Relaxed point defects in Hf5Ge3 (I4/mcm)

Each is one defect in a periodic cell, named by the atoms that it adds and removes. Nearby atoms may have rearranged, and its site needn't be the most stable one. Unless it was free, the lattice is the bulk crystal's, which may come from another functional.

One Hf vacancy (Ge24Hf39), relaxed in r2SCAN:
63
Lattice="-6.9823 -6.9823 0 6.9823 -6.9823 0 0 0 12.4385" pbc="T T T"
Ge 0.952 -11.426 0
Ge -0.959 -9.518 0
Ge -4.444 -7.935 0
Ge 2.536 -7.941 0
Hf 0 -6.982 0
Ge -2.536 -6.024 0
Ge 4.444 -6.03 0
Ge 0.959 -4.447 0
Hf -3.491 -3.491 0
Hf 3.491 -3.491 0
Ge -0.952 -2.538 0
Hf -1.078 -11.654 1.872
Hf 1.109 -9.359 1.883
Hf -2.377 -8.092 1.883
Hf 4.672 -8.061 1.872
Hf -4.672 -5.904 1.872
Hf 2.377 -5.873 1.883
Hf -1.109 -4.605 1.883
Hf 1.078 -2.31 1.872
Ge 0 -6.982 3.1
Ge -3.491 -3.491 3.088
Ge 3.491 -3.491 3.088
Ge 0 0 3.257
Hf 1.114 -11.573 4.329
Hf -1.105 -9.36 4.326
Hf -4.591 -8.096 4.329
Hf 2.377 -8.087 4.326
Hf -2.377 -5.877 4.326
Hf 4.591 -5.868 4.329
Hf 1.105 -4.605 4.326
Hf -1.114 -2.391 4.329
Ge -0.969 -11.433 6.219
Ge 0.972 -9.502 6.219
Ge -2.52 -7.954 6.219
Ge 4.45 -7.951 6.219
Hf 0 -6.982 6.219
Ge -4.45 -6.013 6.219
Ge 2.52 -6.01 6.219
Ge -0.972 -4.463 6.219
Hf -3.491 -3.491 6.219
Hf 3.491 -3.491 6.219
Ge 0.969 -2.532 6.219
Hf 0 0 6.219
Hf 1.114 -11.573 8.11
Hf -1.105 -9.36 8.112
Hf -4.591 -8.096 8.11
Hf 2.377 -8.087 8.112
Hf -2.377 -5.877 8.112
Hf 4.591 -5.868 8.11
Hf 1.105 -4.605 8.112
Hf -1.114 -2.391 8.11
Ge 0 0 9.182
Ge 0 -6.982 9.339
Ge -3.491 -3.491 9.351
Ge 3.491 -3.491 9.351
Hf -1.078 -11.654 10.566
Hf 1.109 -9.359 10.556
Hf -2.377 -8.092 10.556
Hf 4.672 -8.061 10.566
Hf -4.672 -5.904 10.566
Hf 2.377 -5.873 10.556
Hf -1.109 -4.605 10.556
Hf 1.078 -2.31 10.566

One Ge vacancy (Ge23Hf40), relaxed in r2SCAN:
63
Lattice="-6.9823 -6.9823 0 6.9823 -6.9823 0 0 0 12.4385" pbc="T T T"
Ge 0.965 -11.438 0
Hf -3.484 -10.467 0
Hf 3.449 -10.406 0
Ge -0.965 -9.508 0
Ge -4.457 -7.948 0
Hf -6.976 -6.975 0
Hf 0.068 -7.024 0
Ge -2.492 -5.983 0
Ge 4.424 -6.05 0
Ge 0.976 -4.485 0
Ge -0.994 -2.515 0
Hf -1.106 -11.579 1.884
Hf 1.063 -9.411 1.913
Hf -2.368 -8.074 1.881
Hf 4.595 -8.062 1.891
Hf -4.583 -5.859 1.881
Hf 2.412 -5.878 1.891
Hf -1.111 -4.602 1.887
Hf 1.105 -2.386 1.877
Ge -0.005 -6.983 3.101
Ge -3.492 -3.497 3.101
Ge 3.488 -3.488 3.099
Ge 0.003 -0.004 3.099
Hf 1.11 -11.577 4.328
Hf -1.103 -9.364 4.328
Hf -4.602 -8.093 4.328
Hf 2.384 -8.089 4.298
Hf -2.381 -5.872 4.325
Hf 4.598 -5.875 4.316
Hf 1.111 -4.604 4.323
Hf -1.113 -2.38 4.323
Hf 0 -13.962 6.219
Ge -0.969 -11.443 6.219
Hf -3.489 -10.473 6.219
Hf 3.493 -10.469 6.219
Ge 0.973 -9.5 6.219
Ge -2.524 -7.945 6.219
Ge 4.453 -7.944 6.219
Hf 0.005 -6.981 6.219
Ge -4.454 -6.015 6.219
Ge 2.529 -6.02 6.219
Ge -0.965 -4.456 6.219
Ge 0.964 -2.528 6.219
Hf 1.11 -11.577 8.11
Hf -1.103 -9.364 8.11
Hf -4.602 -8.093 8.11
Hf 2.384 -8.089 8.14
Hf -2.381 -5.872 8.114
Hf 4.598 -5.875 8.123
Hf 1.111 -4.604 8.116
Hf -1.113 -2.38 8.116
Ge -0.005 -6.983 9.337
Ge -3.492 -3.497 9.337
Ge 3.488 -3.488 9.34
Ge 0.003 -0.004 9.34
Hf 1.063 -9.411 10.525
Hf 4.595 -8.062 10.548
Hf 2.412 -5.878 10.548
Hf -1.106 -11.579 10.555
Hf -2.368 -8.074 10.557
Hf -4.583 -5.859 10.557
Hf -1.111 -4.602 10.551
Hf 1.105 -2.386 10.561
